Relaxed structures from a DFT study of Bi at the Σ7 (321)[-111] symmetric tilt grain boundary in fcc Au

They can include metastable forms and reference structures, such as a clean host or a free molecule. Learned potentials proposed many of the starting structures, and made any amorphous part.

A periodic cell (Au131Bi), relaxed in r2SCAN with the first 18 atoms held:
132
Lattice="9.5251 -4.4549 0 2.3813 8.9099 0 0 0 24.8377" pbc="T T T"
Au 8.779 -3.311 0.603
Au 6.398 1.144 0.603
Au 4.017 5.599 0.603
Au 6.603 -1.615 1.002
Au 4.222 2.84 1.002
Au 11.365 2.84 1.002
Au 4.09 -0.271 1.448
Au 1.708 4.184 1.448
Au 8.852 4.184 1.448
Au 7.662 -0.271 23.39
Au 5.28 4.184 23.39
Au 2.899 8.639 23.39
Au 10.175 -1.615 23.836
Au 7.794 2.84 23.836
Au 5.412 7.295 23.836
Au 2.826 1.144 24.235
Au 9.97 1.144 24.235
Au 7.588 5.599 24.235
Au 1.784 1.399 1.997
Au 8.928 1.4 1.999
Au 6.546 5.857 1.999
Au 8.94 -1.386 2.646
Au 6.558 3.072 2.641
Au 4.177 7.526 2.643
Au 6.561 0.179 3.237
Au 4.18 4.633 3.241
Au 11.325 4.637 3.237
Au 6.561 -2.718 3.674
Au 4.176 1.74 3.671
Au 1.796 6.191 3.673
Au 4.193 -1.119 4.239
Au 1.812 3.341 4.243
Au 8.953 3.338 4.239
Au 1.825 0.5 4.809
Au 8.97 0.498 4.817
Au 6.587 4.953 4.814
Au 8.951 -2.366 5.394
Au 6.562 2.083 5.382
Au 4.183 6.539 5.388
Au 6.581 -0.788 5.923
Au 4.194 3.669 5.932
Au 11.338 3.67 5.919
Au 4.198 0.807 6.432
Au 1.82 5.274 6.446
Au 8.971 5.271 6.438
Au 1.824 2.393 6.977
Au 8.967 2.403 6.973
Au 6.582 6.846 6.976
Au 1.803 -0.475 7.554
Au 8.97 -0.464 7.576
Au 6.574 3.984 7.557
Au 8.975 -3.305 8.146
Au 6.582 1.137 8.119
Au 4.195 5.598 8.145
Au 6.616 -1.706 8.663
Au 4.214 2.718 8.671
Au 11.363 2.742 8.7
Au 4.216 -0.188 9.13
Au 8.991 4.317 9.13
Au 1.853 4.277 9.154
Au 1.845 1.4 9.727
Au 8.967 1.463 9.72
Au 6.608 5.865 9.728
Au 9.03 -1.313 10.433
Au 6.581 3.067 10.35
Au 4.218 7.538 10.374
Au 6.7 0.274 10.917
Au 4.327 4.727 10.925
Au 9.054 -4.085 10.961
Au 6.564 -2.738 11.323
Au 4.245 1.589 11.338
Bi 1.683 6.027 11.658
Au 4.343 -1.148 11.813
Au 9.004 3.46 11.802
Au 2.084 3.195 11.856
Au 7.833 -1.1 13.041
Au 5.543 3.303 13
Au 3.279 7.918 13.002
Au 7.755 1.661 13.439
Au 5.299 6.059 13.393
Au 0.51 1.698 13.472
Au 3.143 0.417 13.811
Au 7.802 4.766 13.914
Au 10.162 0.178 14.017
Au 5.335 -1.363 14.439
Au 10.128 3.088 14.436
Au 3.029 3.129 14.492
Au 7.723 -3.04 15.088
Au 5.41 1.433 15.085
Au 2.967 5.912 15.066
Au 7.738 -0.151 15.699
Au 0.588 -0.15 15.67
Au 5.375 4.324 15.668
Au 7.763 2.754 16.143
Au 5.361 7.22 16.072
Au 10.123 -1.743 16.189
Au 2.983 1.134 16.669
Au 10.129 1.154 16.732
Au 7.733 5.613 16.701
Au 5.343 -0.461 17.26
Au 2.976 3.993 17.268
Au 10.111 3.997 17.277
Au 5.368 2.412 17.833
Au 2.997 6.861 17.83
Au 7.74 -2.048 17.854
Au 0.606 0.811 18.392
Au 7.745 0.824 18.392
Au 5.367 5.283 18.373
Au 2.983 -0.786 18.885
Au 10.126 -0.785 18.92
Au 7.742 3.676 18.907
Au 5.35 -2.363 19.448
Au 2.977 2.084 19.435
Au 10.123 2.095 19.457
Au 5.377 0.507 20.01
Au 3.001 4.96 20.01
Au 10.14 4.963 20.022
Au 7.748 -1.107 20.595
Au 5.367 3.346 20.584
Au 2.992 7.797 20.584
Au 0.599 1.737 21.163
Au 7.739 1.742 21.161
Au 5.359 6.193 21.159
Au 2.986 0.182 21.593
Au 10.13 0.183 21.602
Au 7.747 4.638 21.6
Au 5.36 -1.376 22.195
Au 2.982 3.075 22.193
Au 10.128 3.078 22.2
Au 7.736 -3.048 22.839
Au 5.356 1.407 22.837
Au 2.977 5.859 22.834

A periodic cell (Au131Bi), relaxed in r2SCAN with the first 18 atoms held:
132
Lattice="9.5251 -4.4549 0 2.3813 8.9099 0 0 0 24.8377" pbc="T T T"
Au 8.779 -3.311 0.603
Au 6.398 1.144 0.603
Au 4.017 5.599 0.603
Au 6.603 -1.615 1.002
Au 4.222 2.84 1.002
Au 11.365 2.84 1.002
Au 4.09 -0.271 1.448
Au 1.708 4.184 1.448
Au 8.852 4.184 1.448
Au 7.662 -0.271 23.39
Au 5.28 4.184 23.39
Au 2.899 8.639 23.39
Au 10.175 -1.615 23.836
Au 7.794 2.84 23.836
Au 5.412 7.295 23.836
Au 2.826 1.144 24.235
Au 9.97 1.144 24.235
Au 7.588 5.599 24.235
Au 1.781 1.405 2
Au 8.93 1.408 2.004
Au 6.544 5.862 2.001
Au 8.934 -1.377 2.641
Au 6.553 3.083 2.64
Au 4.168 7.536 2.639
Au 6.555 0.194 3.234
Au 4.167 4.648 3.239
Au 11.312 4.639 3.245
Au 6.546 -2.708 3.671
Au 4.166 1.755 3.674
Au 1.786 6.207 3.684
Au 4.177 -1.095 4.232
Au 1.794 3.358 4.246
Au 8.941 3.352 4.251
Au 1.8 0.52 4.813
Au 8.952 0.518 4.815
Au 6.561 4.978 4.819
Au 8.924 -2.358 5.384
Au 6.545 2.108 5.38
Au 4.161 6.568 5.387
Au 6.547 -0.766 5.909
Au 4.163 3.696 5.926
Au 11.31 3.685 5.96
Au 4.167 0.849 6.438
Au 8.928 5.293 6.439
Au 1.794 5.311 6.461
Au 1.789 2.442 6.98
Au 8.936 2.421 6.998
Au 6.549 6.901 6.972
Au 8.911 -0.448 7.544
Au 1.777 -0.428 7.559
Au 6.519 4.006 7.557
Au 8.926 -3.297 8.139
Au 6.537 1.159 8.114
Au 4.159 5.631 8.142
Au 6.544 -1.678 8.663
Au 4.139 2.778 8.712
Au 11.313 2.773 8.787
Au 8.938 4.337 9.127
Au 4.202 -0.084 9.158
Au 1.743 4.374 9.159
Au 8.865 1.443 9.738
Au 1.758 1.523 9.724
Au 6.567 5.908 9.694
Au 8.865 -1.345 10.336
Au 6.488 3.073 10.322
Au 4.189 7.732 10.335
Au 8.977 -4.136 11.007
Au 6.593 0.321 11.022
Bi 4.186 4.94 11.207
Au 6.491 -2.744 11.358
Au 4.044 1.64 11.483
Au 11.002 1.696 11.53
Au 4.287 -1.13 11.802
Au 1.783 3.345 11.804
Au 8.896 3.438 11.775
Au 7.979 -1.182 12.997
Au 5.67 3.262 13.03
Au 3.219 7.71 12.964
Au 0.595 1.542 13.439
Au 7.797 1.565 13.433
Au 5.456 6.115 13.6
Au 3.102 0.241 13.918
Au 10.241 0.226 13.975
Au 7.893 4.732 13.966
Au 10.191 3.05 14.348
Au 5.461 -1.377 14.415
Au 3.055 3.036 14.353
Au 7.808 -3.079 15.091
Au 5.411 1.375 15.089
Au 3.03 5.826 15.081
Au 0.634 -0.225 15.658
Au 7.791 -0.196 15.672
Au 5.388 4.234 15.701
Au 10.189 -1.758 16.114
Au 7.803 2.708 16.117
Au 5.415 7.185 16.207
Au 3.01 1.123 16.689
Au 10.161 1.127 16.701
Au 7.773 5.573 16.709
Au 5.395 -0.494 17.272
Au 2.991 3.956 17.254
Au 10.142 3.955 17.251
Au 7.785 -2.079 17.835
Au 5.394 2.368 17.846
Au 3.011 6.831 17.846
Au 0.626 0.793 18.364
Au 7.776 0.795 18.373
Au 5.386 5.244 18.392
Au 3.006 -0.796 18.926
Au 10.149 -0.808 18.897
Au 7.768 3.645 18.899
Au 5.379 -2.39 19.449
Au 2.991 2.073 19.443
Au 10.138 2.071 19.445
Au 5.4 0.49 20.018
Au 3.012 4.942 20.015
Au 10.162 4.942 20.009
Au 7.766 -1.124 20.583
Au 5.385 3.332 20.588
Au 3.002 7.79 20.588
Au 0.609 1.727 21.155
Au 7.756 1.727 21.158
Au 5.371 6.181 21.164
Au 2.998 0.179 21.603
Au 10.138 0.171 21.596
Au 7.762 4.627 21.598
Au 5.37 -1.384 22.195
Au 2.988 3.072 22.195
Au 10.134 3.071 22.195
Au 7.744 -3.049 22.833
Au 5.364 1.407 22.834
Au 2.978 5.859 22.836

A periodic cell (Au131Bi), relaxed in r2SCAN with the first 18 atoms held:
132
Lattice="9.5251 -4.4549 0 2.3813 8.9099 0 0 0 24.8377" pbc="T T T"
Au 8.779 -3.311 0.603
Au 6.398 1.144 0.603
Au 4.017 5.599 0.603
Au 6.603 -1.615 1.002
Au 4.222 2.84 1.002
Au 11.365 2.84 1.002
Au 4.09 -0.271 1.448
Au 1.708 4.184 1.448
Au 8.852 4.184 1.448
Au 7.662 -0.271 23.39
Au 5.28 4.184 23.39
Au 2.899 8.639 23.39
Au 10.175 -1.615 23.836
Au 7.794 2.84 23.836
Au 5.412 7.295 23.836
Au 2.826 1.144 24.235
Au 9.97 1.144 24.235
Au 7.588 5.599 24.235
Au 1.795 1.404 2.004
Au 8.931 1.401 1.993
Au 6.55 5.855 2
Au 8.948 -1.384 2.641
Au 6.564 3.068 2.648
Au 4.186 7.525 2.642
Au 6.576 0.181 3.239
Au 4.197 4.627 3.243
Au 11.347 4.639 3.236
Au 6.576 -2.717 3.669
Au 4.198 1.734 3.684
Au 1.821 6.189 3.664
Au 4.212 -1.115 4.238
Au 1.836 3.337 4.249
Au 8.976 3.339 4.226
Au 1.857 0.5 4.822
Au 8.995 0.508 4.799
Au 6.608 4.949 4.814
Au 8.984 -2.369 5.378
Au 6.599 2.078 5.401
Au 4.217 6.534 5.381
Au 6.613 -0.79 5.921
Au 4.236 3.656 5.944
Au 11.382 3.657 5.907
Au 1.859 5.257 6.434
Au 8.997 5.268 6.422
Au 4.236 0.813 6.463
Au 1.867 2.393 7.005
Au 9.015 2.413 6.962
Au 6.631 6.855 6.966
Au 9.005 -0.467 7.545
Au 1.865 -0.489 7.573
Au 6.633 3.974 7.577
Au 9.015 -3.328 8.097
Au 6.638 1.127 8.148
Au 4.282 5.596 8.119
Au 6.65 -1.731 8.694
Au 4.311 2.721 8.722
Au 1.917 7.153 8.653
Au 1.954 4.284 9.144
Au 9.031 4.314 9.141
Au 4.286 -0.185 9.162
Au 1.922 1.368 9.739
Au 9.04 1.475 9.683
Au 6.646 5.913 9.722
Au 6.68 3.179 10.443
Au 4.318 7.54 10.484
Bi 9.042 -1.361 10.607
Au 11.454 4.622 10.828
Au 4.372 4.765 10.906
Au 6.697 0.434 10.955
Au 4.204 1.61 11.393
Au 1.873 6.065 11.37
Au 6.507 -2.971 11.457
Au 4.495 -1.12 11.855
Au 9.204 3.23 11.852
Au 2.158 3.343 11.887
Au 5.446 3.366 13.038
Au 3.048 7.881 13.037
Au 7.632 -1.093 13.119
Au 0.497 1.756 13.445
Au 5.253 6.16 13.362
Au 7.646 1.687 13.455
Au 3.017 0.333 13.799
Au 10.127 0.267 13.815
Au 7.785 4.724 13.851
Au 5.231 -1.405 14.536
Au 10.097 3.049 14.49
Au 2.955 3.077 14.53
Au 2.927 5.866 15.023
Au 7.694 -3.062 15.079
Au 5.315 1.411 15.071
Au 0.566 -0.11 15.667
Au 7.696 -0.121 15.72
Au 5.337 4.348 15.658
Au 10.076 -1.692 16.147
Au 7.704 2.762 16.131
Au 5.277 7.205 16.114
Au 2.944 1.136 16.695
Au 10.099 1.137 16.685
Au 7.709 5.594 16.705
Au 5.306 -0.463 17.282
Au 2.948 3.997 17.271
Au 10.086 3.986 17.275
Au 7.716 -2.049 17.839
Au 5.342 2.411 17.823
Au 2.955 6.861 17.815
Au 0.576 0.82 18.382
Au 7.726 0.832 18.398
Au 5.341 5.276 18.377
Au 2.95 -0.786 18.898
Au 10.103 -0.783 18.906
Au 7.72 3.673 18.906
Au 2.957 2.089 19.445
Au 10.105 2.089 19.444
Au 5.333 -2.364 19.451
Au 5.36 0.511 20.014
Au 2.982 4.961 20.009
Au 10.123 4.962 20.015
Au 7.736 -1.109 20.587
Au 5.354 3.346 20.583
Au 2.97 7.799 20.581
Au 0.587 1.74 21.16
Au 7.73 1.74 21.164
Au 5.345 6.195 21.157
Au 2.971 0.18 21.596
Au 10.121 0.182 21.599
Au 7.735 4.639 21.6
Au 5.356 -1.374 22.196
Au 2.979 3.08 22.197
Au 10.121 3.079 22.195
Au 7.736 -3.048 22.837
Au 5.352 1.406 22.838
Au 2.973 5.862 22.834

A periodic cell (Au131Bi), relaxed in r2SCAN with the first 18 atoms held:
132
Lattice="9.5251 -4.4549 0 2.3813 8.9099 0 0 0 24.8377" pbc="T T T"
Au 8.779 -3.311 0.603
Au 6.398 1.144 0.603
Au 4.017 5.599 0.603
Au 6.603 -1.615 1.002
Au 4.222 2.84 1.002
Au 11.365 2.84 1.002
Au 4.09 -0.271 1.448
Au 1.708 4.184 1.448
Au 8.852 4.184 1.448
Au 7.662 -0.271 23.39
Au 5.28 4.184 23.39
Au 2.899 8.639 23.39
Au 10.175 -1.615 23.836
Au 7.794 2.84 23.836
Au 5.412 7.295 23.836
Au 2.826 1.144 24.235
Au 9.97 1.144 24.235
Au 7.588 5.599 24.235
Au 1.787 1.406 1.997
Au 8.923 1.404 1.997
Au 6.548 5.857 1.999
Au 8.934 -1.378 2.636
Au 6.558 3.074 2.645
Au 4.177 7.53 2.638
Au 6.555 0.186 3.241
Au 4.187 4.64 3.244
Au 11.323 4.641 3.233
Au 6.555 -2.712 3.674
Au 4.181 1.749 3.679
Au 1.797 6.2 3.653
Au 4.191 -1.106 4.238
Au 1.81 3.349 4.231
Au 8.952 3.347 4.245
Au 1.826 0.514 4.801
Au 8.958 0.513 4.803
Au 6.589 4.96 4.82
Au 8.938 -2.356 5.377
Au 6.566 2.096 5.401
Au 4.193 6.551 5.38
Au 6.564 -0.775 5.927
Au 4.203 3.688 5.943
Au 11.337 3.688 5.908
Au 4.202 0.839 6.445
Au 1.823 5.3 6.394
Au 8.958 5.278 6.452
Au 1.825 2.417 6.952
Au 8.969 2.409 6.992
Au 6.584 6.864 6.973
Au 1.817 -0.456 7.536
Au 8.93 -0.449 7.535
Au 6.582 3.987 7.583
Au 8.961 -3.293 8.12
Au 6.573 1.163 8.154
Au 4.213 5.625 8.151
Au 6.6 -1.707 8.685
Au 4.229 2.787 8.719
Au 11.369 2.788 8.65
Au 4.217 -0.155 9.128
Au 1.807 4.341 9.053
Au 8.997 4.297 9.166
Au 8.973 1.431 9.746
Au 1.831 1.455 9.683
Au 6.664 5.887 9.707
Au 8.957 -1.355 10.351
Au 4.241 7.628 10.379
Au 6.633 3.099 10.456
Au 6.686 0.278 10.932
Au 9.086 -4.108 10.971
Au 4.426 4.888 10.965
Au 4.221 1.582 11.348
Au 1.842 6.163 11.276
Au 6.563 -2.814 11.413
Au 4.362 -1.153 11.808
Au 9.196 3.34 11.824
Bi 2.062 3.38 11.892
Au 7.932 -1.094 13.002
Au 5.433 3.326 13.039
Au 3.146 7.759 13.024
Au 7.674 1.683 13.368
Au 0.494 1.581 13.484
Au 5.338 6.103 13.465
Au 7.809 4.711 13.833
Au 3.068 0.278 13.861
Au 10.141 0.34 13.995
Au 5.373 -1.407 14.416
Au 10.143 3.11 14.453
Au 2.994 3.026 14.629
Au 7.698 -3.032 15.078
Au 5.377 1.372 15.056
Au 2.983 5.84 15.089
Au 0.605 -0.186 15.693
Au 7.737 -0.149 15.659
Au 5.383 4.288 15.689
Au 7.759 2.725 16.097
Au 5.372 7.174 16.132
Au 10.104 -1.735 16.155
Au 2.981 1.088 16.731
Au 10.128 1.144 16.744
Au 7.737 5.573 16.688
Au 5.358 -0.494 17.253
Au 2.969 3.984 17.323
Au 10.112 3.983 17.267
Au 7.749 -2.062 17.834
Au 5.377 2.379 17.826
Au 2.996 6.85 17.852
Au 0.601 0.806 18.394
Au 7.745 0.808 18.374
Au 5.376 5.251 18.391
Au 2.988 -0.81 18.913
Au 10.121 -0.8 18.921
Au 7.747 3.65 18.894
Au 5.363 -2.382 19.442
Au 2.981 2.073 19.458
Au 10.118 2.085 19.463
Au 5.383 0.49 20.007
Au 3.001 4.957 20.034
Au 10.141 4.953 20.016
Au 7.748 -1.117 20.584
Au 5.372 3.329 20.585
Au 2.991 7.796 20.596
Au 0.597 1.732 21.166
Au 7.741 1.73 21.16
Au 5.365 6.183 21.165
Au 2.989 0.175 21.6
Au 10.127 0.177 21.603
Au 7.748 4.629 21.596
Au 5.365 -1.384 22.195
Au 2.985 3.073 22.201
Au 10.124 3.078 22.201
Au 7.738 -3.048 22.838
Au 5.358 1.403 22.837
Au 2.974 5.859 22.841

A periodic cell (Au131Bi), relaxed in r2SCAN with the first 18 atoms held:
132
Lattice="9.5251 -4.4549 0 2.3813 8.9099 0 0 0 24.8377" pbc="T T T"
Au 8.779 -3.311 0.603
Au 6.398 1.144 0.603
Au 4.017 5.599 0.603
Au 6.603 -1.615 1.002
Au 4.222 2.84 1.002
Au 11.365 2.84 1.002
Au 4.09 -0.271 1.448
Au 1.708 4.184 1.448
Au 8.852 4.184 1.448
Au 7.662 -0.271 23.39
Au 5.28 4.184 23.39
Au 2.899 8.639 23.39
Au 10.175 -1.615 23.836
Au 7.794 2.84 23.836
Au 5.412 7.295 23.836
Au 2.826 1.144 24.235
Au 9.97 1.144 24.235
Au 7.588 5.599 24.235
Au 1.784 1.401 1.998
Au 8.929 1.403 1.999
Au 6.549 5.856 2.004
Au 8.94 -1.382 2.642
Au 6.56 3.071 2.643
Au 4.179 7.521 2.642
Au 6.565 0.178 3.242
Au 4.188 4.629 3.245
Au 11.325 4.625 3.231
Au 6.561 -2.726 3.671
Au 4.18 1.733 3.672
Au 1.802 6.187 3.679
Au 4.196 -1.126 4.242
Au 1.817 3.339 4.243
Au 8.956 3.333 4.252
Au 1.822 0.495 4.801
Au 8.973 0.503 4.816
Au 6.595 4.946 4.833
Au 8.949 -2.385 5.367
Au 6.581 2.084 5.385
Au 4.196 6.531 5.388
Au 6.58 -0.804 5.92
Au 4.209 3.657 5.94
Au 11.339 3.655 5.919
Au 4.198 0.804 6.426
Au 1.825 5.26 6.452
Au 8.97 5.258 6.454
Au 1.831 2.382 6.978
Au 8.981 2.384 7.035
Au 6.605 6.843 6.999
Au 1.828 -0.478 7.543
Au 8.964 -0.508 7.547
Au 6.593 3.967 7.595
Au 8.961 -3.325 8.115
Au 6.55 1.128 8.107
Au 4.234 5.583 8.129
Au 6.583 -1.683 8.715
Au 4.22 2.705 8.7
Au 11.39 2.739 8.676
Au 1.896 4.278 9.136
Au 4.187 -0.153 9.16
Au 8.975 4.361 9.18
Au 1.788 1.402 9.733
Au 6.567 5.886 9.76
Bi 8.915 1.316 9.961
Au 8.924 -1.536 10.446
Au 6.516 3.128 10.422
Au 4.188 7.526 10.366
Au 11.415 4.666 10.937
Au 4.257 4.764 10.973
Au 6.465 0.298 11.057
Au 6.446 -2.738 11.431
Au 4.036 1.665 11.411
Au 1.837 6.156 11.497
Au 4.198 -1.116 11.846
Au 1.91 3.384 11.788
Au 9.109 3.468 11.892
Au 7.88 -1.067 13.027
Au 5.486 3.305 13.027
Au 3.221 7.882 13.047
Au 0.532 1.704 13.429
Au 5.268 6.053 13.445
Au 7.714 1.703 13.451
Au 10.194 0.335 13.873
Au 3.086 0.392 13.897
Au 7.772 4.772 13.927
Au 5.349 -1.35 14.421
Au 2.963 3.146 14.429
Au 10.149 3.113 14.462
Au 7.722 -3.019 15.067
Au 5.378 1.436 15.104
Au 2.961 5.914 15.09
Au 0.594 -0.104 15.68
Au 7.735 -0.131 15.674
Au 5.345 4.314 15.688
Au 10.118 -1.679 16.118
Au 7.75 2.77 16.144
Au 5.362 7.233 16.096
Au 2.971 1.173 16.693
Au 10.112 1.163 16.696
Au 7.726 5.626 16.702
Au 5.339 -0.452 17.262
Au 2.959 4.007 17.265
Au 10.109 4.011 17.271
Au 7.742 -2.037 17.829
Au 5.362 2.42 17.846
Au 2.989 6.878 17.834
Au 0.598 0.838 18.382
Au 7.74 0.831 18.379
Au 5.359 5.293 18.378
Au 2.976 -0.772 18.892
Au 10.117 -0.771 18.895
Au 7.74 3.685 18.905
Au 5.352 -2.353 19.447
Au 2.969 2.099 19.447
Au 10.117 2.1 19.444
Au 5.375 0.512 20.014
Au 2.995 4.969 20.012
Au 10.138 4.971 20.015
Au 7.748 -1.102 20.584
Au 5.367 3.355 20.587
Au 2.986 7.808 20.583
Au 0.593 1.746 21.157
Au 7.74 1.744 21.158
Au 5.358 6.201 21.157
Au 2.981 0.186 21.596
Au 10.128 0.186 21.595
Au 7.746 4.642 21.598
Au 5.362 -1.374 22.197
Au 2.981 3.08 22.196
Au 10.126 3.081 22.196
Au 7.738 -3.046 22.835
Au 5.355 1.408 22.835
Au 2.975 5.863 22.835

A periodic cell (Au131Bi), relaxed in r2SCAN with the first 18 atoms held:
132
Lattice="9.5251 -4.4549 0 2.3813 8.9099 0 0 0 24.8377" pbc="T T T"
Au 8.779 -3.311 0.603
Au 6.398 1.144 0.603
Au 4.017 5.599 0.603
Au 6.603 -1.615 1.002
Au 4.222 2.84 1.002
Au 11.365 2.84 1.002
Au 4.09 -0.271 1.448
Au 1.708 4.184 1.448
Au 8.852 4.184 1.448
Au 7.662 -0.271 23.39
Au 5.28 4.184 23.39
Au 2.899 8.639 23.39
Au 10.175 -1.615 23.836
Au 7.794 2.84 23.836
Au 5.412 7.295 23.836
Au 2.826 1.144 24.235
Au 9.97 1.144 24.235
Au 7.588 5.599 24.235
Au 1.788 1.402 1.99
Au 8.938 1.403 2.005
Au 6.556 5.858 2.005
Au 8.946 -1.383 2.644
Au 6.569 3.071 2.641
Au 4.185 7.525 2.643
Au 6.583 0.175 3.241
Au 4.199 4.635 3.237
Au 11.342 4.644 3.234
Au 6.583 -2.72 3.683
Au 4.196 1.728 3.657
Au 1.821 6.197 3.676
Au 4.216 -1.12 4.247
Au 1.832 3.341 4.23
Au 8.982 3.343 4.242
Au 1.854 0.51 4.793
Au 9 0.508 4.816
Au 6.615 4.951 4.82
Au 8.987 -2.361 5.403
Au 6.596 2.079 5.373
Au 4.217 6.533 5.386
Au 6.623 -0.794 5.936
Au 4.225 3.638 5.91
Au 11.387 3.678 5.934
Au 4.256 0.803 6.441
Au 1.855 5.267 6.452
Au 9.015 5.266 6.455
Au 1.862 2.396 6.973
Au 8.998 2.418 6.978
Au 6.648 6.832 6.995
Au 1.904 -0.469 7.516
Au 8.992 -0.411 7.579
Au 6.589 3.963 7.561
Au 6.594 1.151 8.133
Au 4.26 5.548 8.104
Au 8.982 -3.221 8.172
Au 6.623 -1.688 8.708
Au 4.252 2.705 8.707
Bi 1.984 7.241 9.003
Au 8.909 4.332 9.146
Au 4.246 -0.201 9.176
Au 1.852 4.214 9.186
Au 1.893 1.355 9.695
Au 8.922 1.475 9.762
Au 6.542 5.894 9.781
Au 8.977 -1.246 10.443
Au 6.581 3.138 10.455
Au 4.368 7.606 10.711
Au 6.671 0.345 10.945
Au 4.206 4.756 10.917
Au 9.138 -3.943 11.066
Au 6.56 -2.83 11.346
Au 4.189 1.601 11.402
Au 1.627 5.864 11.623
Au 1.983 3.162 11.846
Au 9.206 3.381 11.839
Au 4.508 -1.123 11.913
Au 7.774 -1.112 13.047
Au 5.429 3.396 13.017
Au 2.907 7.794 13.07
Au 7.641 1.694 13.371
Au 5.204 6.174 13.372
Au 0.472 1.68 13.542
Au 2.962 0.26 13.824
Au 7.752 4.778 13.811
Au 10.111 0.197 13.943
Au 5.299 -1.394 14.537
Au 2.948 3.044 14.476
Au 10.008 3.031 14.5
Au 5.296 1.406 15.022
Au 7.656 -3.062 15.092
Au 2.906 5.837 15.067
Au 5.313 4.338 15.644
Au 0.522 -0.167 15.708
Au 7.69 -0.12 15.673
Au 7.66 2.747 16.102
Au 5.29 7.197 16.111
Au 10.063 -1.72 16.186
Au 2.932 1.119 16.68
Au 10.072 1.139 16.725
Au 7.681 5.58 16.701
Au 5.304 -0.464 17.27
Au 2.933 3.974 17.264
Au 10.05 3.979 17.285
Au 7.697 -2.053 17.839
Au 5.326 2.397 17.803
Au 2.944 6.841 17.837
Au 0.564 0.808 18.393
Au 7.706 0.815 18.381
Au 5.326 5.264 18.371
Au 2.945 -0.797 18.896
Au 10.093 -0.79 18.919
Au 7.697 3.66 18.898
Au 5.32 -2.372 19.447
Au 2.95 2.079 19.437
Au 10.085 2.087 19.461
Au 5.349 0.503 20.008
Au 2.973 4.953 20.015
Au 10.11 4.959 20.02
Au 7.726 -1.113 20.587
Au 5.344 3.338 20.576
Au 2.967 7.793 20.586
Au 0.584 1.735 21.161
Au 7.72 1.736 21.159
Au 5.343 6.188 21.158
Au 2.971 0.177 21.596
Au 10.114 0.179 21.603
Au 7.727 4.632 21.598
Au 5.356 -1.376 22.196
Au 2.976 3.075 22.194
Au 10.119 3.08 22.202
Au 7.733 -3.047 22.836
Au 5.352 1.408 22.836
Au 2.973 5.859 22.836

A periodic cell (Au131Bi), relaxed in r2SCAN with the first 18 atoms held:
132
Lattice="9.5251 -4.4549 0 2.3813 8.9099 0 0 0 24.8377" pbc="T T T"
Au 8.779 -3.311 0.603
Au 6.398 1.144 0.603
Au 4.017 5.599 0.603
Au 6.603 -1.615 1.002
Au 4.222 2.84 1.002
Au 11.365 2.84 1.002
Au 4.09 -0.271 1.448
Au 1.708 4.184 1.448
Au 8.852 4.184 1.448
Au 7.662 -0.271 23.39
Au 5.28 4.184 23.39
Au 2.899 8.639 23.39
Au 10.175 -1.615 23.836
Au 7.794 2.84 23.836
Au 5.412 7.295 23.836
Au 2.826 1.144 24.235
Au 9.97 1.144 24.235
Au 7.588 5.599 24.235
Au 1.783 1.404 1.995
Au 8.923 1.404 1.999
Au 6.549 5.851 2
Au 8.938 -1.384 2.642
Au 4.181 7.527 2.627
Au 6.563 3.068 2.653
Au 6.562 0.18 3.239
Au 4.192 4.635 3.245
Au 11.322 4.634 3.241
Au 1.801 6.201 3.641
Au 6.559 -2.725 3.672
Au 4.186 1.739 3.675
Au 4.195 -1.121 4.231
Au 1.817 3.336 4.227
Au 8.963 3.337 4.264
Au 1.822 0.489 4.791
Au 8.965 0.506 4.808
Au 6.596 4.949 4.827
Au 8.943 -2.367 5.385
Au 6.577 2.083 5.407
Au 4.2 6.552 5.376
Au 6.563 -0.797 5.915
Au 4.201 3.668 5.941
Au 11.344 3.688 5.949
Au 4.198 0.799 6.434
Au 1.829 5.301 6.37
Au 8.974 5.266 6.466
Au 1.825 2.367 6.951
Au 8.991 2.396 7.025
Au 6.598 6.85 6.986
Au 8.903 -0.458 7.547
Au 1.797 -0.464 7.566
Au 6.591 3.972 7.583
Au 6.574 1.12 8.139
Au 4.242 5.623 8.116
Au 8.956 -3.246 8.171
Au 6.554 -1.71 8.716
Au 4.254 2.695 8.689
Au 11.324 2.849 8.757
Au 4.176 -0.173 9.153
Bi 1.816 4.329 9.219
Au 8.944 4.338 9.18
Au 1.789 1.353 9.812
Au 8.877 1.456 9.804
Au 6.559 5.871 9.766
Au 6.543 3.105 10.434
Au 4.153 7.502 10.389
Au 8.873 -1.387 10.469
Au 8.996 -4.145 11.018
Au 6.596 0.295 10.971
Au 4.298 4.801 11.067
Au 6.457 -2.782 11.44
Au 4.142 1.65 11.371
Au 1.699 6.132 11.576
Au 4.264 -1.105 11.823
Au 9.054 3.387 11.825
Au 2.013 3.317 11.924
Au 3.229 7.837 13.03
Au 7.839 -1.092 13.055
Au 5.489 3.3 13.066
Au 0.494 1.664 13.439
Au 7.701 1.663 13.441
Au 5.331 6.08 13.471
Au 10.174 0.278 13.912
Au 3.084 0.38 13.865
Au 7.807 4.731 13.912
Au 5.335 -1.376 14.436
Au 10.155 3.083 14.41
Au 2.984 3.109 14.528
Au 7.718 -3.046 15.084
Au 5.376 1.405 15.113
Au 2.966 5.889 15.078
Au 0.59 -0.141 15.672
Au 7.735 -0.146 15.691
Au 5.362 4.309 15.705
Au 10.111 -1.711 16.132
Au 7.759 2.75 16.132
Au 5.357 7.217 16.119
Au 2.969 1.139 16.703
Au 10.119 1.149 16.699
Au 7.732 5.603 16.702
Au 5.343 -0.474 17.273
Au 2.962 3.998 17.289
Au 10.11 3.984 17.26
Au 7.745 -2.055 17.839
Au 5.366 2.402 17.848
Au 2.988 6.862 17.835
Au 0.597 0.82 18.38
Au 7.744 0.82 18.385
Au 5.365 5.278 18.392
Au 2.976 -0.784 18.904
Au 10.117 -0.786 18.904
Au 7.743 3.668 18.903
Au 5.354 -2.368 19.45
Au 10.119 2.089 19.446
Au 2.969 2.088 19.451
Au 5.375 0.504 20.019
Au 2.995 4.96 20.02
Au 10.14 4.958 20.012
Au 7.748 -1.111 20.587
Au 5.37 3.345 20.591
Au 2.987 7.801 20.585
Au 0.595 1.738 21.16
Au 7.741 1.737 21.161
Au 5.36 6.192 21.165
Au 2.983 0.182 21.599
Au 10.127 0.181 21.599
Au 7.75 4.635 21.599
Au 5.364 -1.378 22.198
Au 2.982 3.078 22.199
Au 10.128 3.078 22.196
Au 7.738 -3.048 22.835
Au 5.356 1.406 22.839
Au 2.974 5.863 22.836
